Relaxed surfaces of NbC (Fm-3m)

Miller indices refer to the conventional cell with roughly a = 4.5 Å. A slab's termination, or an adsorbate's site, needn't be the most stable one. Unless it was free, the lattice is the bulk crystal's, which may come from another functional.

A (100) slab with CO added as an adsorbate (C17Nb16O), relaxed in RPBE with the first 16 atoms held:
34
Lattice="6.3693 0 0 0 6.3693 0 0 0 21.5357" pbc="T T F"
C 1.592 1.592 6.105
C 4.777 1.592 6.105
C 1.592 4.777 6.105
C 4.777 4.777 6.105
Nb 0 0 6.286
Nb 3.185 0 6.286
Nb 0 3.185 6.286
Nb 3.185 3.185 6.286
C 0 0 8.342
C 3.185 0 8.342
C 0 3.185 8.342
C 3.185 3.185 8.342
Nb 1.592 1.592 8.459
Nb 4.777 1.592 8.459
Nb 1.592 4.777 8.459
Nb 4.777 4.777 8.459
Nb 0.047 0.048 10.597
Nb 3.137 0.047 10.596
C 1.592 1.592 10.644
Nb 0.048 3.137 10.597
Nb 3.138 3.137 10.596
C 4.777 1.592 10.7
C 1.593 4.777 10.7
C 4.777 4.777 10.691
Nb 4.777 4.777 12.731
Nb 4.776 1.591 12.75
Nb 1.593 4.778 12.751
Nb 1.592 1.592 12.857
C 3.195 3.194 12.927
C 6.359 3.195 12.927
C 3.195 6.36 12.926
C 6.359 6.359 12.927
C 1.578 1.602 15.092
O 1.562 1.612 16.244

A (100) slab with CO added as an adsorbate (C17Nb16O), relaxed in RPBE with the first 16 atoms held:
34
Lattice="6.3693 0 0 0 6.3693 0 0 0 21.5357" pbc="T T F"
C 1.592 1.592 6.105
C 4.777 1.592 6.105
C 1.592 4.777 6.105
C 4.777 4.777 6.105
Nb 0 0 6.286
Nb 3.185 0 6.286
Nb 0 3.185 6.286
Nb 3.185 3.185 6.286
C 0 0 8.342
C 3.185 0 8.342
C 0 3.185 8.342
C 3.185 3.185 8.342
Nb 1.592 1.592 8.459
Nb 4.777 1.592 8.459
Nb 1.592 4.777 8.459
Nb 4.777 4.777 8.459
Nb -0.001 0 10.491
Nb 3.185 0 10.602
Nb 3.185 3.185 10.572
Nb 6.369 3.185 10.602
C 1.589 1.59 10.7
C 4.779 1.59 10.7
C 1.589 4.78 10.7
C 4.78 4.78 10.7
Nb 1.639 1.639 12.769
Nb 4.73 1.639 12.768
Nb 1.639 4.731 12.768
Nb 4.73 4.731 12.769
C 3.184 3.185 12.937
C 3.184 0 12.955
C 6.368 3.185 12.955
C 6.367 0.001 13.622
C 0 0 14.951
O 0 0 16.135
